Relaxed structures from a DFT study of Cd in place of Al at the 180° domain wall on (10-10) in wurtzite AlN

They can include metastable forms and reference structures, such as a clean host or a free molecule. Learned potentials proposed many of the starting structures, and made any amorphous part.

The defect with the wall at one place (Al107CdN108, charge -1), relaxed in r2SCAN+rVV10:
216
Lattice="9.9454 0 0 0 9.3111 0 -0.0006 1.5534 24.2525" pbc="T T T"
N 2.715 2.242 0.946
Al 4.634 2.242 0.946
N 7.686 2.242 0.949
N 2.715 8.45 0.946
Al 4.634 8.45 0.946
N 7.686 8.449 0.95
Al 9.606 2.241 0.951
N 2.716 5.346 0.95
Al 4.635 5.346 0.951
N 7.684 5.346 0.955
Al 9.604 5.345 0.963
Al 9.606 8.45 0.952
N 0.245 0.69 1.822
Al 2.132 0.69 1.802
N 5.217 0.69 1.818
Al 7.104 0.69 1.803
N 0.245 3.791 1.825
Al 2.132 3.793 1.803
N 5.216 3.792 1.82
Al 7.103 3.793 1.806
N 0.245 6.9 1.825
Al 2.132 6.898 1.803
N 5.216 6.899 1.82
Al 7.103 6.899 1.806
N 2.723 0.691 3.604
Al 4.619 0.691 3.609
N 7.695 0.691 3.605
Al 9.591 0.691 3.611
N 2.723 3.793 3.605
Al 4.619 3.793 3.61
N 7.695 3.793 3.607
Al 9.591 3.792 3.613
N 2.723 6.898 3.605
Al 4.619 6.898 3.61
N 7.695 6.898 3.607
Al 9.591 6.899 3.613
N 0.237 2.241 4.5
Al 2.132 2.242 4.49
N 5.209 2.242 4.499
Al 7.105 2.242 4.492
N 0.236 5.345 4.497
Al 2.132 5.345 4.489
N 5.209 5.345 4.497
Al 7.105 5.345 4.491
N 0.237 8.451 4.498
Al 2.132 8.45 4.489
N 5.209 8.45 4.498
Al 7.105 8.45 4.491
N 2.731 2.242 6.284
Al 4.618 2.242 6.297
N 7.703 2.242 6.285
Al 9.591 2.242 6.297
N 2.732 5.345 6.282
Al 4.618 5.345 6.296
N 7.703 5.345 6.284
Al 9.591 5.345 6.295
N 2.732 8.451 6.282
Al 4.618 8.451 6.296
N 7.703 8.45 6.284
Al 9.591 8.451 6.295
N 0.231 6.898 7.145
Al 2.15 6.898 7.147
N 0.229 0.69 7.153
Al 2.148 0.69 7.152
N 5.2 0.691 7.156
Al 7.12 0.691 7.154
N 0.229 3.794 7.152
Al 2.148 3.794 7.152
N 5.2 3.794 7.156
Al 7.12 3.794 7.154
N 5.199 6.898 7.152
Al 7.119 6.898 7.15
Al 0.326 0.69 9.034
N 2.247 0.69 9.025
Al 5.299 0.691 9.038
N 7.218 0.691 9.026
Al 0.326 3.795 9.034
N 2.247 3.795 9.024
Al 5.299 3.794 9.038
N 7.218 3.794 9.026
Al 0.328 6.898 9.022
N 2.248 6.898 9.019
Al 5.299 6.898 9.034
N 7.217 6.898 9.021
Al 2.826 2.243 9.895
N 4.715 2.243 9.898
Al 7.8 2.243 9.896
N 9.686 2.243 9.888
Al 2.828 5.348 9.891
N 4.715 5.348 9.894
Al 7.799 5.348 9.891
N 9.687 5.353 9.881
Al 2.828 8.448 9.891
N 4.715 8.448 9.894
Al 7.799 8.448 9.891
N 9.687 8.443 9.881
Al 0.333 2.243 11.693
N 2.231 2.243 11.682
Al 5.312 2.243 11.701
N 7.208 2.243 11.687
Al 5.311 5.348 11.696
N 7.204 5.35 11.678
Al 0.341 5.358 11.678
N 2.236 5.352 11.679
Al 0.341 8.438 11.678
N 2.236 8.444 11.679
Al 5.311 8.448 11.696
N 7.204 8.446 11.678
N 9.694 3.818 12.534
N 9.694 9.978 12.534
Al 2.816 3.796 12.583
N 4.713 3.798 12.572
Al 7.799 3.8 12.585
Al 2.82 6.898 12.59
N 4.718 6.898 12.583
Al 7.791 6.898 12.585
N 9.691 6.898 12.575
Al 2.816 10 12.583
N 4.713 9.998 12.572
Al 7.799 9.996 12.585
Al 0.326 3.799 14.341
Al 0.326 9.998 14.341
N 2.233 3.793 14.368
Al 5.308 3.807 14.371
N 7.187 3.818 14.36
Al 0.33 6.898 14.382
N 2.227 6.898 14.375
Al 5.305 6.898 14.385
N 7.204 6.898 14.37
N 2.233 10.003 14.368
Al 5.308 9.99 14.371
N 7.187 9.978 14.36
N 9.594 2.243 15.012
N 4.761 2.243 15.238
Al 7.763 2.243 15.248
Al 2.866 2.243 15.261
Al 2.809 5.342 15.28
N 4.706 5.349 15.274
Al 7.793 5.346 15.277
N 9.693 5.344 15.27
N 4.706 8.447 15.274
Al 2.809 8.455 15.28
Al 7.793 8.45 15.277
N 9.693 8.452 15.27
Cd 0.355 2.243 17.057
N 2.533 2.243 17.068
Al 5.274 2.243 17.071
N 7.197 2.243 17.067
N 2.234 5.343 17.072
Al 0.326 5.356 17.085
Al 5.308 5.359 17.069
N 7.187 5.364 17.056
Al 0.326 8.441 17.085
Al 5.308 8.438 17.069
N 7.187 8.433 17.056
N 2.234 8.454 17.072
Al 2.867 3.806 17.974
N 4.763 3.823 17.989
Al 7.765 3.814 17.98
Al 2.81 6.899 17.967
N 4.707 6.899 17.975
Al 7.806 6.899 17.96
N 9.697 6.899 17.97
Al 2.867 9.991 17.974
N 4.763 9.974 17.989
Al 7.765 9.983 17.98
N 9.596 3.994 18.098
N 9.597 9.803 18.098
Al 0.325 3.821 19.785
N 2.235 3.8 19.766
Al 5.309 3.8 19.779
N 7.189 3.795 19.794
Al 0.323 6.899 19.766
N 2.227 6.899 19.768
Al 5.307 6.899 19.761
N 7.209 6.899 19.764
Al 0.325 9.977 19.785
N 2.235 9.997 19.766
Al 5.309 9.998 19.779
N 7.19 10.002 19.794
Al 2.816 2.243 20.645
N 4.71 2.243 20.668
Al 7.801 2.243 20.654
N 9.697 2.243 20.674
Al 2.821 5.35 20.654
Al 7.806 5.347 20.656
N 4.716 5.354 20.673
N 9.696 5.366 20.711
Al 2.821 8.448 20.654
N 4.716 8.443 20.673
N 9.696 8.432 20.711
Al 7.806 8.45 20.656
Al 0.34 2.243 22.46
N 2.228 2.243 22.454
Al 5.314 2.243 22.455
N 7.202 2.243 22.461
N 2.232 5.348 22.461
Al 5.314 5.349 22.459
Al 0.344 5.354 22.479
N 7.201 5.35 22.462
Al 0.344 8.444 22.479
N 2.232 8.449 22.461
Al 5.314 8.448 22.459
N 7.201 8.447 22.462
Al 2.814 3.794 23.313
N 4.734 3.795 23.328
Al 7.787 3.796 23.316
N 9.708 3.794 23.337
Al 2.817 6.899 23.319
N 4.734 6.899 23.334
Al 7.79 6.899 23.322
Al 2.814 10.004 23.313
N 4.734 10.003 23.328
Al 7.787 10.001 23.316
N 9.708 10.003 23.337
N 9.709 6.899 23.356

The defect with the wall at one place (Al107CdN108, charge -1), relaxed in r2SCAN+rVV10:
216
Lattice="9.9454 0 0 0 9.3111 0 -0.0006 1.5534 24.2525" pbc="T T T"
N 2.723 2.241 0.929
Al 4.641 2.241 0.942
N 7.692 2.241 0.927
Al 9.612 2.241 0.93
N 2.722 5.345 0.934
Al 4.641 5.345 0.946
N 7.694 5.345 0.933
Al 9.614 5.344 0.942
N 2.722 8.448 0.934
Al 4.641 8.448 0.946
N 7.694 8.449 0.933
Al 9.614 8.449 0.942
N 0.253 0.696 1.789
Al 2.141 0.691 1.799
N 5.226 0.691 1.802
Al 7.112 0.691 1.799
N 0.253 3.787 1.789
Al 2.141 3.791 1.799
N 5.226 3.791 1.803
Al 7.112 3.791 1.799
N 0.254 6.897 1.796
Al 2.14 6.897 1.804
N 5.226 6.897 1.806
Al 7.114 6.897 1.803
N 2.736 0.693 3.587
Al 4.629 0.691 3.604
N 7.704 0.695 3.587
Al 9.599 0.701 3.587
N 2.736 3.789 3.587
Al 4.629 3.791 3.604
N 7.704 3.788 3.587
Al 9.599 3.781 3.587
N 2.732 6.897 3.596
Al 4.628 6.897 3.609
N 7.709 6.897 3.591
Al 9.607 6.897 3.601
N 0.246 5.321 4.442
N 0.246 8.472 4.442
N 0.249 2.241 4.484
Al 2.149 2.241 4.494
N 5.222 2.241 4.491
Al 7.12 2.241 4.498
Al 2.141 5.34 4.493
N 5.227 5.341 4.48
Al 7.124 5.343 4.491
Al 2.141 8.454 4.493
N 5.227 8.452 4.48
Al 7.124 8.45 4.491
Al 9.614 5.341 6.25
Al 9.614 8.453 6.25
N 2.736 2.241 6.279
Al 4.635 2.241 6.293
N 7.713 2.241 6.283
Al 9.61 2.241 6.29
N 2.753 5.321 6.268
Al 4.631 5.333 6.279
N 7.707 5.346 6.277
N 7.707 8.447 6.277
N 2.753 8.473 6.268
Al 4.631 8.461 6.279
N 0.346 6.897 6.92
N 5.179 6.897 7.146
N 0.247 0.688 7.178
Al 2.147 0.689 7.186
N 5.234 0.692 7.182
Al 7.131 0.685 7.188
N 0.247 3.795 7.178
Al 2.147 3.793 7.186
N 5.234 3.791 7.182
Al 7.131 3.798 7.188
Al 2.177 6.897 7.157
Al 7.075 6.897 7.169
N 2.753 0.707 8.965
Al 4.632 0.702 8.977
N 7.706 0.686 8.98
Al 9.614 0.699 8.993
N 2.753 3.776 8.964
Al 4.632 3.781 8.977
N 7.706 3.797 8.98
Al 9.614 3.784 8.993
N 2.743 6.897 8.975
Al 4.666 6.897 8.979
N 7.407 6.897 8.976
Cd 9.586 6.897 8.966
N 0.243 2.242 9.879
Al 2.133 2.242 9.868
N 5.233 2.242 9.883
Al 7.13 2.241 9.875
Al 2.175 5.326 9.888
N 5.177 5.317 9.898
Al 7.072 5.334 9.882
Al 2.175 8.468 9.888
N 5.177 8.477 9.898
Al 7.072 8.46 9.882
N 0.343 5.146 10.007
N 0.343 8.649 10.007
N 2.73 2.242 11.672
Al 4.632 2.242 11.669
N 7.712 2.242 11.676
Al 9.617 2.242 11.674
N 2.75 5.345 11.703
Al 4.631 5.341 11.687
N 7.705 5.34 11.675
Al 9.614 5.32 11.693
N 2.75 8.45 11.703
Al 4.631 8.454 11.687
N 7.705 8.454 11.675
Al 9.614 8.475 11.693
N 0.244 3.775 12.619
Al 2.134 3.793 12.565
N 5.224 3.787 12.581
Al 7.119 3.791 12.562
N 0.243 6.897 12.582
Al 2.139 6.897 12.562
N 5.23 6.897 12.577
Al 7.123 6.897 12.553
N 0.244 10.02 12.619
Al 2.134 10.001 12.565
N 5.224 10.008 12.581
Al 7.119 10.004 12.562
N 2.739 3.791 14.37
Al 4.625 3.791 14.368
N 7.708 3.792 14.37
Al 9.596 3.787 14.387
N 2.738 6.897 14.369
Al 4.626 6.897 14.363
N 7.711 6.897 14.363
Al 9.6 6.897 14.368
N 2.739 10.005 14.37
Al 4.625 10.004 14.368
N 7.707 10.003 14.369
Al 9.596 10.008 14.387
Al 2.15 2.242 15.23
N 5.205 2.242 15.242
Al 7.122 2.242 15.227
N 0.232 5.347 15.245
Al 2.152 5.345 15.224
N 5.206 5.346 15.236
Al 7.125 5.347 15.222
N 0.232 8.448 15.245
N 5.206 8.449 15.236
Al 7.125 8.448 15.221
Al 2.152 8.45 15.224
N 0.23 2.242 15.264
Al 0.337 2.242 17.124
N 2.256 2.242 17.116
Al 5.305 2.242 17.111
N 7.224 2.242 17.111
Al 0.334 5.347 17.113
N 2.253 5.346 17.11
Al 5.306 5.346 17.107
N 7.225 5.346 17.107
Al 0.334 8.449 17.112
Al 5.306 8.449 17.107
N 7.225 8.449 17.107
N 2.253 8.45 17.11
Al 2.837 3.795 17.967
N 4.724 3.795 17.981
Al 7.808 3.795 17.964
N 9.695 3.796 17.986
Al 2.836 6.898 17.964
N 4.723 6.898 17.979
Al 7.808 6.898 17.963
N 9.695 6.898 17.983
Al 2.837 10 17.967
N 4.724 10 17.981
Al 7.808 10.001 17.964
N 9.695 9.999 17.986
Al 0.348 3.795 19.774
N 2.244 3.795 19.768
Al 5.321 3.795 19.771
N 7.217 3.795 19.766
Al 0.348 6.898 19.772
N 2.244 6.898 19.766
Al 5.321 6.898 19.77
N 7.216 6.898 19.765
Al 0.348 10 19.774
N 2.244 10.001 19.768
Al 5.321 10.001 19.771
N 7.217 10.001 19.766
Al 7.807 2.242 20.65
Al 2.835 2.242 20.651
N 4.73 2.242 20.658
N 9.703 2.242 20.658
Al 2.835 5.347 20.652
N 4.73 5.347 20.658
Al 7.807 5.347 20.65
N 9.703 5.348 20.659
Al 2.835 8.449 20.652
N 4.731 8.449 20.66
Al 7.807 8.449 20.651
N 9.703 8.449 20.66
N 2.236 2.242 22.445
N 7.208 2.241 22.442
N 2.236 5.347 22.445
N 7.208 5.348 22.443
N 2.236 8.45 22.446
N 7.208 8.45 22.445
Al 0.349 2.242 22.455
Al 5.322 2.242 22.457
Al 0.349 5.348 22.456
Al 5.322 5.347 22.457
Al 0.349 8.45 22.458
Al 5.322 8.45 22.458
Al 2.821 3.795 23.311
N 4.74 3.794 23.313
Al 7.79 3.794 23.308
N 9.708 3.794 23.305
Al 2.82 6.898 23.315
N 4.739 6.898 23.317
Al 7.792 6.898 23.313
N 9.711 6.898 23.314
Al 2.82 10.002 23.314
N 4.739 10.002 23.316
Al 7.792 10.002 23.312
N 9.711 10.002 23.313

The defect with the wall at one place (Al107CdN108, charge -1), relaxed in r2SCAN+rVV10:
216
Lattice="9.9454 0 0 0 9.3111 0 -0.0006 1.5534 24.2525" pbc="T T T"
N 2.714 2.241 0.935
Al 4.633 2.241 0.943
N 7.685 2.241 0.936
Al 9.605 2.241 0.942
N 2.714 5.347 0.935
Al 4.633 5.347 0.943
N 7.685 5.347 0.936
Al 9.605 5.348 0.943
N 2.714 8.45 0.937
Al 4.633 8.45 0.945
N 7.685 8.45 0.938
Al 9.605 8.449 0.945
N 0.244 0.69 1.806
Al 2.131 0.69 1.8
N 5.217 0.691 1.807
Al 7.104 0.69 1.801
N 0.244 3.794 1.798
Al 2.131 3.794 1.796
N 5.216 3.794 1.804
Al 7.103 3.794 1.797
N 0.244 6.898 1.806
Al 2.131 6.898 1.8
N 5.216 6.898 1.807
Al 7.104 6.898 1.802
N 2.724 0.691 3.593
Al 4.62 0.69 3.606
N 7.697 0.691 3.595
Al 9.593 0.69 3.605
N 2.725 3.794 3.588
Al 4.62 3.794 3.602
N 7.695 3.794 3.589
Al 9.591 3.794 3.594
N 2.724 6.898 3.594
Al 4.62 6.898 3.607
N 7.697 6.898 3.595
Al 9.593 6.898 3.606
N 0.238 2.249 4.473
Al 2.134 2.245 4.484
N 5.211 2.244 4.483
Al 7.106 2.244 4.485
N 0.238 5.34 4.473
Al 2.134 5.344 4.484
N 5.211 5.344 4.483
Al 7.106 5.345 4.485
N 0.235 8.45 4.483
Al 2.131 8.45 4.487
N 5.214 8.45 4.485
Al 7.11 8.45 4.492
Al 4.62 2.247 6.289
N 7.704 2.245 6.271
N 2.737 2.25 6.269
Al 9.593 2.25 6.277
N 2.737 5.338 6.269
Al 4.62 5.342 6.289
N 7.704 5.343 6.271
Al 9.593 5.339 6.277
N 2.736 8.45 6.269
Al 4.62 8.45 6.29
N 7.706 8.45 6.282
Al 9.598 8.45 6.301
N 0.25 0.712 7.103
Al 2.157 0.695 7.14
N 5.197 0.695 7.137
N 0.227 3.794 7.144
N 0.25 6.877 7.103
Al 2.157 6.894 7.14
N 5.197 6.894 7.137
Al 7.119 0.696 7.152
Al 2.146 3.794 7.152
N 5.204 3.794 7.15
Al 7.123 3.795 7.154
Al 7.119 6.893 7.152
Al 0.316 0.697 8.991
N 2.247 0.689 9.013
Al 5.293 0.704 9.025
N 7.189 0.716 9.018
Al 0.318 3.795 9.036
N 2.237 3.795 9.024
Al 5.295 3.795 9.038
N 7.216 3.795 9.023
Al 0.316 6.892 8.991
N 2.247 6.9 9.013
Al 5.293 6.885 9.025
N 7.189 6.873 9.018
N 9.582 8.45 9.62
Al 2.812 2.239 9.897
N 4.698 2.247 9.9
Al 7.796 2.243 9.899
N 9.686 2.24 9.896
N 4.698 5.342 9.9
Al 7.796 5.347 9.898
N 9.686 5.35 9.896
Al 2.812 5.351 9.897
Al 2.867 8.45 9.876
N 4.752 8.45 9.864
Al 7.763 8.45 9.864
N 2.232 2.24 11.695
Al 0.327 2.252 11.714
Al 5.308 2.255 11.698
N 7.185 2.26 11.682
Al 0.327 5.338 11.714
Al 5.308 5.334 11.698
N 7.185 5.329 11.682
N 2.232 5.35 11.695
Cd 0.352 8.45 11.675
N 2.529 8.45 11.688
Al 5.274 8.45 11.698
N 7.195 8.45 11.691
Al 2.806 3.795 12.59
N 4.703 3.795 12.599
Al 7.802 3.795 12.584
N 9.694 3.795 12.593
Al 2.862 6.889 12.595
N 4.759 6.871 12.613
Al 7.761 6.88 12.603
Al 2.862 10.012 12.596
N 4.759 10.03 12.613
Al 7.761 10.021 12.603
N 9.594 0.888 12.719
N 9.594 6.702 12.719
Al 0.321 3.795 14.388
N 2.224 3.795 14.391
Al 5.305 3.795 14.384
N 7.205 3.795 14.388
Al 0.323 6.874 14.406
N 2.231 6.894 14.389
Al 5.306 6.894 14.401
N 7.186 6.899 14.418
Al 0.323 10.027 14.406
N 2.231 10.007 14.389
Al 5.306 10.007 14.401
N 7.186 10.003 14.418
Al 2.813 2.246 15.283
Al 7.798 2.243 15.285
N 4.71 2.25 15.296
N 9.691 2.261 15.332
Al 2.813 5.344 15.283
N 4.71 5.34 15.296
Al 7.798 5.347 15.285
N 9.691 5.329 15.332
Al 2.809 8.45 15.274
N 4.705 8.45 15.292
Al 7.793 8.45 15.282
N 9.692 8.45 15.297
N 2.233 2.245 17.088
Al 5.306 2.246 17.076
N 7.202 2.246 17.088
Al 0.335 2.251 17.095
Al 0.335 5.34 17.095
N 2.234 5.345 17.088
Al 5.306 5.345 17.076
N 7.202 5.344 17.088
Al 0.331 8.451 17.077
N 2.23 8.451 17.082
Al 5.306 8.451 17.072
N 7.204 8.451 17.087
Al 2.824 3.795 17.974
N 4.719 3.795 17.983
Al 7.795 3.795 17.974
N 9.691 3.795 18.003
Al 2.822 6.9 17.968
N 4.719 6.899 17.977
Al 7.794 6.898 17.969
N 9.691 6.9 17.985
Al 2.822 10.002 17.968
N 4.719 10.002 17.977
Al 7.794 10.004 17.969
N 9.691 10.002 17.985
Al 0.336 3.795 19.778
N 2.235 3.795 19.773
Al 5.308 3.795 19.766
N 7.206 3.795 19.773
Al 0.335 6.9 19.768
N 2.234 6.899 19.768
Al 5.308 6.899 19.762
N 7.206 6.899 19.769
Al 0.335 10.002 19.767
N 2.234 10.002 19.768
Al 5.308 10.003 19.762
N 7.206 10.003 19.769
Al 2.827 2.242 20.653
N 4.721 2.242 20.662
Al 7.799 2.243 20.653
N 9.694 2.241 20.668
Al 2.827 5.348 20.653
N 4.721 5.348 20.662
Al 7.799 5.348 20.654
N 9.694 5.349 20.668
Al 2.827 8.451 20.651
N 4.721 8.451 20.661
Al 7.799 8.451 20.651
N 9.694 8.451 20.665
N 2.228 2.243 22.449
N 7.2 2.243 22.449
N 2.228 5.348 22.449
N 7.2 5.348 22.45
N 2.228 8.451 22.448
N 7.2 8.451 22.448
Al 0.341 2.242 22.459
Al 5.313 2.243 22.456
Al 0.341 5.348 22.459
Al 5.313 5.348 22.456
Al 0.341 8.451 22.457
Al 5.313 8.451 22.455
Al 2.812 3.795 23.312
N 4.731 3.795 23.318
Al 7.784 3.795 23.312
N 9.704 3.795 23.319
Al 2.813 6.9 23.312
N 4.732 6.9 23.318
Al 7.784 6.9 23.312
N 9.704 6.9 23.32
Al 2.813 10.002 23.313
N 4.731 10.002 23.319
Al 7.785 10.002 23.314
N 9.704 10.002 23.321

The defect with the wall at one place (Al107CdN108, charge -1), relaxed in r2SCAN+rVV10:
216
Lattice="9.9454 0 0 0 9.3111 0 -0.0006 1.5534 24.2525" pbc="T T T"
N 2.713 2.241 0.934
Al 4.631 2.241 0.943
N 7.684 2.241 0.936
Al 9.604 2.241 0.941
N 2.713 5.347 0.934
Al 4.631 5.346 0.943
N 7.684 5.347 0.936
Al 9.604 5.347 0.941
N 2.713 8.449 0.936
Al 4.632 8.449 0.944
N 7.684 8.449 0.938
Al 9.604 8.449 0.944
N 0.243 0.69 1.803
Al 2.131 0.69 1.799
N 5.216 0.69 1.807
Al 7.103 0.69 1.802
N 0.244 3.794 1.796
Al 2.131 3.794 1.796
N 5.215 3.794 1.805
Al 7.102 3.794 1.798
N 0.243 6.897 1.804
Al 2.131 6.898 1.799
N 5.216 6.898 1.808
Al 7.103 6.898 1.802
N 2.724 0.691 3.591
Al 4.618 0.69 3.606
N 7.696 0.691 3.594
Al 9.591 0.691 3.601
N 2.725 3.794 3.586
Al 4.618 3.794 3.603
N 7.694 3.794 3.59
Al 9.589 3.794 3.589
N 2.724 6.897 3.591
Al 4.618 6.898 3.606
N 7.696 6.898 3.595
Al 9.591 6.897 3.601
N 0.238 2.249 4.469
Al 2.137 2.245 4.486
N 5.211 2.243 4.485
Al 7.107 2.243 4.491
N 0.238 5.339 4.469
Al 2.137 5.343 4.486
N 5.211 5.345 4.485
Al 7.107 5.345 4.491
N 0.239 8.45 4.476
Al 2.136 8.45 4.489
N 5.212 8.45 4.487
Al 7.111 8.45 4.496
N 2.73 2.248 6.268
Al 4.626 2.243 6.287
N 7.696 2.246 6.276
Al 9.594 2.255 6.265
N 2.73 5.341 6.268
Al 4.626 5.345 6.287
N 7.696 5.342 6.276
Al 9.594 5.333 6.265
N 2.727 8.45 6.274
Al 4.626 8.45 6.29
N 7.704 8.45 6.28
Al 9.605 8.45 6.28
N 0.241 0.716 7.12
N 0.241 6.873 7.12
Al 2.134 0.696 7.166
N 5.222 0.692 7.167
Al 7.115 0.69 7.18
N 0.239 3.794 7.167
Al 2.136 3.794 7.173
N 5.212 3.794 7.175
Al 7.107 3.794 7.18
Al 2.134 6.892 7.167
N 5.222 6.896 7.167
Al 7.115 6.898 7.18
N 2.757 0.711 8.936
Al 9.607 0.702 8.93
N 2.757 6.877 8.936
Al 9.607 6.887 8.93
Al 4.631 0.694 8.975
N 7.712 0.693 8.97
N 2.729 3.794 8.963
Al 4.615 3.794 8.981
N 7.707 3.794 8.966
Al 9.597 3.794 8.979
Al 4.631 6.895 8.975
N 7.712 6.896 8.97
N 0.325 8.45 9.572
N 0.231 2.241 9.835
Al 2.151 2.235 9.835
N 5.201 2.246 9.838
Al 7.123 2.243 9.848
N 0.232 5.348 9.835
N 5.201 5.343 9.838
Al 7.123 5.345 9.847
Al 2.151 5.354 9.835
Al 2.184 8.45 9.803
N 5.221 8.45 9.825
Al 7.13 8.45 9.864
N 2.539 8.45 11.626
N 2.246 2.242 11.711
Al 0.32 2.258 11.732
Al 5.292 2.255 11.725
N 7.19 2.261 11.717
Al 0.32 5.331 11.732
N 2.246 5.347 11.711
Al 5.292 5.335 11.725
N 7.19 5.328 11.717
Cd 0.221 8.45 11.723
Al 5.219 8.45 11.718
N 7.189 8.45 11.748
Al 2.812 3.795 12.582
N 4.697 3.795 12.603
Al 7.807 3.795 12.584
N 9.689 3.795 12.595
Al 2.85 6.9 12.566
N 4.739 6.869 12.62
Al 7.753 6.871 12.616
Al 2.85 10.001 12.566
N 4.739 10.031 12.62
Al 7.753 10.029 12.616
N 9.583 0.909 12.738
N 9.583 6.681 12.738
Al 0.32 3.795 14.393
N 2.22 3.795 14.387
Al 5.305 3.795 14.39
N 7.204 3.795 14.393
Al 0.324 6.872 14.417
N 2.228 6.898 14.378
Al 5.299 6.894 14.407
N 7.177 6.896 14.429
Al 0.324 10.029 14.418
N 2.228 10.002 14.378
Al 5.299 10.007 14.407
N 7.177 10.005 14.429
Al 2.808 2.244 15.275
Al 7.794 2.244 15.291
N 4.706 2.251 15.297
N 9.688 2.263 15.337
Al 2.808 5.346 15.275
N 4.706 5.339 15.298
Al 7.794 5.345 15.291
N 9.688 5.327 15.337
Al 2.804 8.45 15.27
N 4.7 8.45 15.294
Al 7.786 8.45 15.287
N 9.686 8.45 15.298
N 2.231 2.244 17.085
Al 5.302 2.246 17.078
N 7.198 2.247 17.093
Al 0.333 2.251 17.099
Al 0.333 5.339 17.099
N 2.231 5.346 17.085
Al 5.302 5.344 17.078
N 7.198 5.343 17.093
Al 0.328 8.45 17.079
N 2.226 8.45 17.079
Al 5.302 8.45 17.074
N 7.2 8.45 17.092
Al 2.821 3.795 17.97
N 4.716 3.795 17.984
Al 7.792 3.795 17.978
N 9.688 3.795 18.006
Al 2.818 6.9 17.966
N 4.715 6.899 17.978
Al 7.79 6.897 17.972
N 9.688 6.899 17.987
Al 2.818 10.001 17.966
N 4.715 10.002 17.978
Al 7.79 10.004 17.972
N 9.688 10.002 17.987
Al 0.334 3.795 19.779
N 2.233 3.795 19.771
Al 5.306 3.795 19.767
N 7.203 3.795 19.776
Al 0.333 6.9 19.768
N 2.232 6.899 19.767
Al 5.305 6.899 19.763
N 7.204 6.898 19.772
Al 0.333 10.001 19.768
N 2.232 10.002 19.767
Al 5.306 10.002 19.763
N 7.204 10.003 19.771
Al 2.825 2.242 20.652
N 4.719 2.242 20.663
Al 7.797 2.243 20.655
N 9.692 2.241 20.669
Al 2.825 5.348 20.652
N 4.719 5.348 20.663
Al 7.797 5.348 20.655
N 9.692 5.349 20.669
Al 2.825 8.451 20.65
N 4.719 8.451 20.661
Al 7.797 8.451 20.653
N 9.691 8.451 20.666
N 2.227 2.243 22.448
N 2.227 5.348 22.448
N 2.227 8.451 22.447
N 7.198 8.451 22.449
Al 0.339 2.242 22.459
Al 5.312 2.243 22.456
N 7.198 2.243 22.45
Al 0.339 5.348 22.459
Al 5.311 5.348 22.456
N 7.198 5.348 22.451
Al 0.339 8.451 22.457
Al 5.311 8.451 22.455
Al 2.811 3.795 23.311
N 4.73 3.795 23.318
Al 7.782 3.795 23.313
N 9.702 3.795 23.318
Al 2.811 6.9 23.311
N 4.73 6.9 23.318
Al 7.782 6.9 23.313
N 9.702 6.9 23.319
Al 2.811 10.002 23.312
N 4.73 10.002 23.319
Al 7.783 10.002 23.314
N 9.702 10.002 23.321
